Relaxed point defects in Mg4SiS6 (Cc)

Each is one defect in a periodic cell, named by the atoms that it adds and removes. Nearby atoms may have rearranged, and its site needn't be the most stable one. Unless it was free, the lattice is the bulk crystal's, which may come from another functional.

Mg in place of one S atom (Mg25S35Si6, charge -1, atomic moments summing to 0.3 μB), relaxed in r2SCAN:
66
Lattice="-6.0556 10.324 -0.0045 -6.0556 -10.324 -0.0045 -4.3136 0 11.3905" pbc="T T T"
Mg -1.94 -2.671 0.049
Mg -6.05 4.015 0.007
Mg -7.955 -6.087 0.097
Mg -6.108 -2.876 0.101
S -8.199 -1.577 0.07
S -8.236 5.212 0.086
S -2.148 1.839 0.237
S -11.235 0.101 1.976
S -5.326 0.146 2.14
S -8.236 1.884 2.135
S -5.384 6.98 2.131
S -5.39 -6.674 2.232
S -8.32 -4.918 2.237
Mg -9.123 -2.503 2.155
Mg -9.045 4.255 2.197
S -2.235 -1.557 2.266
Mg -2.97 0.859 2.281
S -5.179 3.565 2.33
S -5.255 -3.259 2.439
Si -6.253 8.797 2.794
Si -6.271 1.865 2.913
Si -6.368 -4.957 2.995
Mg -11.815 1.721 3.745
Mg -5.944 -1.316 4.04
Mg -5.782 5.353 3.972
S -8.353 -1.799 4.371
S -8.248 5.035 4.405
S -8.154 -8.681 4.47
S -12.142 -1.564 4.9
S -6.274 1.595 5.037
S -6.401 -4.995 5.142
S -10.386 1.785 5.739
Mg -8.236 2.943 5.713
S -4.296 -1.691 5.841
Mg -9.986 6.209 5.772
Mg -8.129 9.81 5.79
S -10.244 -5.532 5.877
Mg -9.954 -0.621 5.867
Mg -8.499 -3.634 6.02
Mg -7.836 -6.772 6.168
Mg -4.341 2.264 6.639
S -10.346 -2.405 7.624
S -7.979 -0.177 7.578
S -7.58 6.785 7.704
Mg -11.403 -4.69 7.947
Mg -11.33 2.549 7.943
S -10.462 4.962 7.861
Mg -5.473 -1.171 7.991
S -13.344 -0.203 8.036
S -7.273 3.483 7.979
S -7.111 -3.42 8.142
Si -13.987 1.933 8.107
Si -8.532 -1.929 8.6
S -5.185 1.165 8.553
Si -8.499 5.097 8.58
Mg -7.662 1.434 9.489
Mg -8.097 -5.732 9.632
Mg -14.123 -1.996 9.616
S -10.255 1.932 10.075
S -10.476 -4.987 10.204
S -10.449 8.607 10.173
S -14.256 2.088 10.308
S -8.477 -1.577 10.681
S -8.387 5.332 10.678
Mg -10.364 -9.585 10.812
Mg -12.208 0.89 11.206

Mg in place of one S atom (Mg25S35Si6, charge -3, atomic moments summing to 0.4 μB), loosely relaxed in r2SCAN:
66
Lattice="-6.0556 10.324 -0.0045 -6.0556 -10.324 -0.0045 -4.3136 0 11.3905" pbc="T T T"
Mg -7.949 -6.094 0.042
S -8.102 5.328 0.035
Mg -1.582 -2.618 0.102
S -8.19 -1.784 0.07
S -2.185 1.801 0.119
Mg -5.884 -2.714 0.191
Mg -6.293 3.595 0.419
Mg -7.307 0.543 0.465
S -5.343 -0.241 1.746
S -5.357 -6.79 2.038
S -5.358 7.084 2.018
Mg -9.003 -2.817 2.088
Mg -3.672 1.448 2.187
Si -7.997 2.281 2.202
Mg -9.125 4.6 2.184
S -8.265 -5.105 2.345
S -2.197 -1.544 2.283
S -11.404 0.219 2.328
S -5.125 -3.39 2.456
S -5.022 3.486 2.528
Si -6.227 -5.084 2.896
Si -6.309 8.744 2.951
Mg -9.18 0.439 3.309
Mg -5.792 5.37 3.801
Mg -5.881 -0.878 3.974
Mg -12.098 2.227 4.023
S -8.399 -1.787 4.314
S -8.385 -8.755 4.359
S -8.208 5.219 4.431
Mg -7.945 2.766 4.903
S -6.191 -5.391 5.007
S -12.183 -1.765 5.043
S -6.09 1.186 5.316
Mg -8.26 9.725 5.509
Mg -8.242 -4.092 5.575
S -10.269 1.636 5.626
Mg -4.188 2.652 5.596
S -4.337 -1.784 5.75
S -10.408 -5.195 5.811
Mg -10.037 6.128 5.76
Mg -10.061 -0.774 6.097
Mg -5.311 -0.26 7.438
S -7.78 -0.182 7.732
S -7.425 -3.633 7.849
S -13.501 -0.131 7.833
S -7.368 -7.024 7.864
Mg -11.043 2.676 7.863
S -7.397 3.342 7.867
S -10.437 5.056 7.929
S -7.541 6.754 7.932
Mg -11.274 -4.378 7.993
S -10.495 -1.996 8.129
S -4.299 1.895 8.067
Si -8.44 -1.975 8.635
Si -14.406 1.597 8.651
Si -8.457 4.978 8.658
Mg -7.97 -5.375 9.64
Mg -14.153 -1.794 9.589
Mg -7.999 1.579 9.563
S -10.515 8.955 9.916
S -10.376 1.785 10.014
S -10.393 -4.946 10.226
S -8.144 -1.794 10.677
S -14.213 1.577 10.733
S -8.483 4.995 10.763
Mg -10.367 -9.648 11.277

Mg in place of one Si atom (Mg25S36Si5, charge -2), relaxed in r2SCAN:
66
Lattice="-6.0556 10.324 -0.0045 -6.0556 -10.324 -0.0045 -4.3136 0 11.3905" pbc="T T T"
Mg -7.94 -6.127 0.035
S -8.255 -1.645 0.088
S -2.216 1.768 0.093
S -8.233 5.225 0.087
S -5.385 -6.649 2.045
S -5.324 7.084 2.007
S -5.31 0.204 2.071
Mg -9.011 4.12 2.149
S -8.301 -5.044 2.242
Mg -8.987 -2.661 2.217
S -2.233 -1.668 2.213
Mg -2.903 0.724 2.22
S -5.362 -3.151 2.312
S -11.434 0.253 2.251
S -8.257 1.765 2.305
S -5.334 3.688 2.304
Si -6.282 8.781 2.837
Si -6.294 -4.937 2.885
Si -6.248 1.901 2.921
Mg -5.934 -1.242 4.024
Mg -11.989 2.141 3.952
Mg -5.931 5.604 3.951
S -8.289 -8.807 4.436
S -8.31 4.951 4.388
S -8.292 -1.964 4.479
S -12.236 -1.855 4.926
S -6.156 -5.236 4.966
S -6.113 1.633 5.004
Mg -8.178 2.822 5.691
S -10.394 -5.208 5.773
S -4.286 -1.777 5.787
Mg -10.055 -0.795 5.791
S -10.37 1.652 5.759
Mg -10.015 6.115 5.772
Mg -8.144 9.746 5.799
Mg -8.166 -4.123 5.869
Mg -9.874 -7.622 6.02
S -7.641 -6.847 7.521
S -7.648 -0.196 7.682
S -7.606 6.655 7.705
Mg -5.208 -0.754 7.847
Mg -11.449 2.56 7.813
Mg -11.276 -4.33 7.883
S -10.451 -1.985 7.934
S -10.493 4.936 7.907
S -13.225 -0.272 7.976
S -4.653 1.548 7.988
S -7.422 3.241 8.04
S -7.339 -3.617 8.157
Mg -8.478 -8.791 8.596
Si -8.46 -1.922 8.594
Si -8.51 4.946 8.579
Mg -14.076 -1.973 9.513
Mg -8.116 1.319 9.624
Mg -8.124 -5.82 9.715
S -10.492 -4.976 10.123
S -10.526 1.896 10.058
S -10.44 8.824 10.071
S -8.378 -1.543 10.683
S -8.395 5.235 10.673
S -14.385 2.078 10.872
Mg -10.34 -9.58 11.201
Mg -10.401 -2.811 11.341
Mg -6.169 -2.663 11.35
Mg -10.413 4.003 11.345
Mg -12.35 0.822 11.382

Mg in place of one Si atom (Mg25S36Si5, charge -1, atomic moments summing to 0.6 μB), relaxed in r2SCAN:
66
Lattice="-6.0556 10.324 -0.0045 -6.0556 -10.324 -0.0045 -4.3136 0 11.3905" pbc="T T T"
Mg -1.955 -2.641 0.03
Mg -7.853 -6.122 0.073
S -8.29 -1.626 0.08
Mg -8.021 0.845 0.09
S -2.154 1.773 0.056
S -8.226 5.246 0.11
S -5.422 -6.634 2.024
S -5.347 0.225 2.028
S -5.379 7.067 2.049
Mg -9.041 4.132 2.148
S -8.315 -4.987 2.226
Mg -9.061 -2.61 2.207
S -2.265 -1.596 2.248
Mg -2.949 0.791 2.164
S -5.333 -3.164 2.307
S -11.343 0.197 2.302
S -5.291 3.689 2.298
S -8.262 1.794 2.377
Si -6.317 -4.923 2.885
Si -6.233 1.927 2.931
Si -6.311 8.78 2.877
Mg -11.959 2.128 3.918
Mg -5.964 -1.255 3.958
Mg -5.915 5.577 3.982
S -8.256 -8.792 4.364
S -8.329 -1.903 4.448
S -8.29 4.916 4.381
S -6.204 -5.262 4.964
S -12.308 -1.828 4.968
S -6.051 1.656 5.01
S -4.383 -1.9 5.708
Mg -10.118 -0.756 5.726
Mg -8.149 2.777 5.663
Mg -10.04 6.042 5.677
Mg -8.344 9.736 5.676
S -10.34 -5.204 5.793
Mg -8.16 -4.026 5.806
S -10.384 1.69 5.775
Mg -9.75 -7.605 5.931
S -7.568 -6.801 7.576
S -7.605 -0.125 7.707
S -4.262 1.087 7.688
S -7.494 6.617 7.68
Mg -11.306 2.769 7.807
Mg -11.174 -4.243 7.881
S -10.503 -1.851 7.927
Mg -5.311 -1.122 7.862
S -10.407 5.054 7.928
S -13.677 -0.461 7.985
S -7.408 3.161 8.04
S -7.363 -3.51 8.119
Si -8.502 -1.818 8.584
Si -8.398 4.933 8.551
Mg -14.347 1.638 8.709
Mg -14.211 -2.269 9.665
Mg -8.16 1.296 9.69
Mg -8.098 -5.753 9.756
S -10.453 -4.942 10.116
S -10.565 1.947 10.064
S -10.52 8.749 10.146
S -8.322 5.273 10.65
S -8.44 -1.482 10.682
S -14.412 2.085 10.956
Mg -10.303 -9.684 11.305
Mg -10.436 -2.796 11.373
Mg -10.38 4.069 11.352

Si in place of one S atom (Mg24S35Si7, charge -2), loosely relaxed in r2SCAN:
66
Lattice="-6.0556 10.324 -0.0045 -6.0556 -10.324 -0.0045 -4.3136 0 11.3905" pbc="T T T"
Mg -7.902 -6.119 0.029
Mg -7.958 0.779 -0.006
S -8.26 -1.665 0.129
S -2.187 1.774 0.079
S -8.261 5.198 0.099
S -5.372 -6.696 2.009
S -5.325 7.109 2.048
S -5.36 0.189 2.062
S -8.28 -5.071 2.237
S -2.25 -1.683 2.222
Mg -2.939 0.697 2.161
Mg -9.022 4.139 2.174
S -5.323 -3.171 2.29
Mg -8.981 -2.696 2.266
S -11.461 0.282 2.298
S -8.279 1.779 2.266
S -5.348 3.69 2.289
Si -6.26 -4.963 2.836
Si -6.269 1.907 2.907
Si -6.303 8.809 2.862
Mg -5.973 5.608 3.927
Mg -5.957 -1.287 4.016
Mg -12.052 2.259 4.089
S -8.355 -8.819 4.347
S -8.32 4.952 4.395
S -8.268 -2.073 4.527
S -6.099 -5.297 4.914
S -12.275 -1.795 4.959
S -6.112 1.646 4.997
Mg -10.031 -0.809 5.715
S -10.3 1.632 5.746
Mg -8.155 2.837 5.717
S -10.506 -5.17 5.754
S -4.306 -1.782 5.784
Mg -10.023 6.118 5.753
Mg -8.205 9.805 5.763
Mg -9.851 -7.574 5.995
Mg -8.167 -4.378 5.952
Si -7.658 -6.896 7.39
S -7.595 -0.106 7.693
S -7.544 6.731 7.737
Mg -11.347 2.603 7.822
Mg -11.23 -4.263 7.891
S -10.452 -1.886 7.921
Mg -5.221 -0.881 7.896
S -10.413 4.977 7.912
S -7.287 -3.496 8.139
S -13.554 -0.231 8.094
S -4.507 1.454 8.062
S -7.347 3.287 8.052
Si -8.457 -8.642 8.498
Si -8.453 -1.827 8.575
Si -8.432 5.004 8.576
Mg -8.095 -5.707 9.616
Mg -8.085 1.369 9.634
Mg -14.17 -2.088 9.662
S -10.481 -4.935 10.129
S -10.47 1.901 10.076
S -10.512 8.727 10.128
S -8.41 -1.495 10.677
S -14.41 1.826 10.682
S -8.365 5.277 10.68
Mg -10.376 -9.714 11.263
Mg -10.404 -2.8 11.348
Mg -10.411 4.033 11.324
Mg -6.273 -2.697 11.365

Si in place of one S atom (Mg24S35Si7, charge -1, atomic moments summing to 0.4 μB), relaxed in r2SCAN:
66
Lattice="-6.0556 10.324 -0.0045 -6.0556 -10.324 -0.0045 -4.3136 0 11.3905" pbc="T T T"
Mg -7.932 -6.109 0.028
Mg -1.916 -2.668 0.064
S -8.264 -1.643 0.118
S -2.181 1.785 0.104
S -8.246 5.219 0.095
S -5.363 -6.683 1.999
S -5.352 7.123 2.018
S -5.325 0.206 2.067
S -8.288 -5.052 2.234
Mg -9.001 -2.673 2.24
Mg -2.924 0.781 2.234
S -8.273 1.806 2.218
Mg -9.015 4.172 2.18
S -5.311 -3.185 2.312
S -2.25 -1.612 2.284
S -11.414 0.294 2.273
S -5.327 3.703 2.304
Si -6.273 -4.968 2.847
Si -6.269 1.918 2.882
Si -6.283 8.833 2.864
Mg -5.972 5.64 3.932
Mg -5.944 -1.283 3.996
Mg -11.984 2.201 4.015
S -8.317 4.964 4.398
S -8.307 -8.781 4.469
S -8.274 -2.03 4.494
S -6.143 -5.323 4.932
S -12.218 -1.787 4.956
S -6.15 1.635 4.98
S -10.291 1.643 5.739
Mg -8.159 2.858 5.72
Mg -10.047 6.098 5.74
Mg -8.203 9.724 5.733
S -10.486 -5.169 5.752
Mg -8.195 -4.251 5.837
S -4.319 -1.806 5.776
Mg -9.994 -0.787 5.756
Mg -3.957 2.731 5.965
Si -7.616 -6.97 7.411
S -7.578 -0.177 7.702
S -7.545 6.695 7.71
Mg -11.24 2.604 7.836
Mg -11.222 -4.229 7.88
Mg -5.203 -0.924 7.897
S -10.421 4.986 7.918
S -10.471 -1.859 7.953
S -4.518 1.418 8.024
S -7.393 -3.607 8.122
S -13.585 -0.339 8.089
S -7.375 3.239 8.069
Si -8.475 -8.787 8.444
Si -8.469 -1.875 8.597
Si -8.432 4.98 8.569
Mg -8.151 -5.634 9.696
Mg -14.198 -2.209 9.706
Mg -8.079 1.298 9.667
S -10.509 -4.928 10.126
S -10.453 1.905 10.092
S -10.512 8.756 10.15
S -14.393 1.96 10.573
S -8.386 -1.532 10.692
S -8.368 5.318 10.668
Mg -10.357 -9.657 11.249
Mg -12.282 0.802 11.345
Mg -10.393 4.043 11.343
Mg -10.407 -2.792 11.372

Si in place of one Mg atom (Mg23S36Si7, charge +2), loosely relaxed in r2SCAN:
66
Lattice="-6.0556 10.324 -0.0045 -6.0556 -10.324 -0.0045 -4.3136 0 11.3905" pbc="T T T"
Si -6.027 -9.862 0.004
S -1.883 1.562 0.021
Mg -6.024 4.056 0.015
Mg -7.7 -6.165 0.105
Mg -2.003 -2.693 0.103
S -8.211 -1.729 0.097
S -8.223 5.21 0.086
Mg -7.479 0.57 0.245
S -11.451 0.171 2.036
S -5.395 0.202 1.987
S -5.426 7.028 1.985
S -5.422 -6.718 2.085
Mg -9.062 -2.729 2.176
Mg -2.964 0.747 2.216
S -8.306 1.865 2.157
Mg -9.081 4.241 2.184
S -8.297 -5.085 2.261
S -5.288 -3.225 2.32
S -2.335 -1.644 2.297
S -5.242 3.629 2.357
Si -6.362 8.721 2.806
Si -6.294 -4.96 2.9
Si -6.327 1.912 2.875
Mg -5.933 5.53 3.942
Mg -5.948 -1.306 3.951
Mg -12.136 2.6 4.3
S -8.333 -8.738 4.402
S -8.325 -1.895 4.361
S -8.314 4.985 4.402
S -12.191 -1.67 4.885
S -6.186 -5.223 5.019
S -6.27 1.557 4.957
Mg -4.112 2.688 5.639
Mg -8.248 -3.986 5.688
Mg -9.992 -0.697 5.742
Mg -8.238 2.882 5.701
Mg -8.206 9.775 5.664
S -10.384 -5.207 5.764
S -4.312 -1.75 5.765
S -10.414 1.724 5.804
Mg -9.971 6.15 5.832
S -7.618 -0.169 7.632
S -7.596 6.694 7.712
Mg -5.221 -0.724 7.771
S -7.531 -7.117 7.94
Mg -11.259 -4.28 7.853
S -10.476 -1.902 7.874
S -4.469 1.62 7.863
S -7.342 -3.567 8.002
S -13.556 -0.218 8.042
Mg -11.185 2.625 7.963
S -7.392 3.238 8.026
S -10.453 5.011 8.013
Si -8.486 -1.885 8.537
Si -8.575 -8.826 8.584
Si -8.435 4.959 8.624
Mg -8.031 -5.378 9.601
Mg -14.064 -2.121 9.643
Mg -8.049 1.293 9.567
S -10.417 -4.985 10.068
S -10.372 1.897 10.153
S -10.542 8.974 10.226
S -8.396 -1.552 10.636
S -14.715 1.623 10.746
S -8.243 5.199 10.718
Mg -10.366 -2.893 11.366

Si in place of one Mg atom (Mg23S36Si7, charge +1, atomic moments summing to 0.6 μB), relaxed in r2SCAN:
66
Lattice="-6.0556 10.324 -0.0045 -6.0556 -10.324 -0.0045 -4.3136 0 11.3905" pbc="T T T"
Mg -7.86 -6.079 0.036
Mg -6.025 -2.878 0.009
Mg -6.039 4.037 0.004
Si -6.076 -9.95 0.076
Mg -1.854 -2.685 0.061
S -8.192 -1.726 0.086
S -2.053 1.792 0.078
S -8.215 5.218 0.084
Mg -7.645 0.63 0.186
S -5.402 -6.69 2.038
S -5.415 0.211 1.987
S -5.42 7.062 2.01
S -8.298 -5.03 2.244
Mg -9.065 -2.677 2.173
S -2.265 -1.535 2.21
S -11.326 0.203 2.2
Mg -3.005 0.851 2.175
S -8.308 1.893 2.185
Mg -9.074 4.265 2.18
S -5.244 3.648 2.349
S -5.258 -3.22 2.355
Si -6.326 8.78 2.845
Si -6.293 -4.963 2.883
Si -6.32 1.927 2.876
Mg -5.946 -1.281 3.958
Mg -5.934 5.569 3.961
Mg -12.074 2.436 4.137
S -8.331 -8.75 4.409
S -8.325 -1.892 4.381
S -8.31 4.976 4.403
S -12.244 -1.754 4.933
S -6.205 -5.289 4.99
S -6.244 1.576 4.962
Mg -8.233 -4.011 5.665
Mg -10.045 -0.728 5.732
Mg -4.072 2.671 5.713
Mg -8.233 2.869 5.713
Mg -8.222 9.777 5.7
S -10.378 -5.216 5.775
S -4.319 -1.767 5.758
S -10.41 1.699 5.789
Mg -10.025 6.129 5.761
S -7.576 -0.158 7.699
S -7.57 6.681 7.664
Mg -5.198 -0.838 7.841
Mg -11.237 -4.255 7.86
S -10.463 -1.878 7.898
S -4.458 1.536 7.894
Mg -11.229 2.603 7.935
S -10.46 4.985 7.931
S -7.573 -7.121 7.972
S -7.363 -3.578 7.978
S -7.391 3.25 8.036
S -13.498 -0.214 8.051
Si -8.567 -8.866 8.642
Si -8.467 -1.878 8.556
Si -8.456 4.977 8.575
Mg -8.052 -5.36 9.62
Mg -14.057 -2.177 9.622
Mg -8.031 1.342 9.639
S -10.442 -4.961 10.081
S -10.414 1.893 10.133
S -10.407 8.735 10.089
S -8.344 -1.61 10.656
S -8.337 5.295 10.668
S -14.672 1.531 10.794
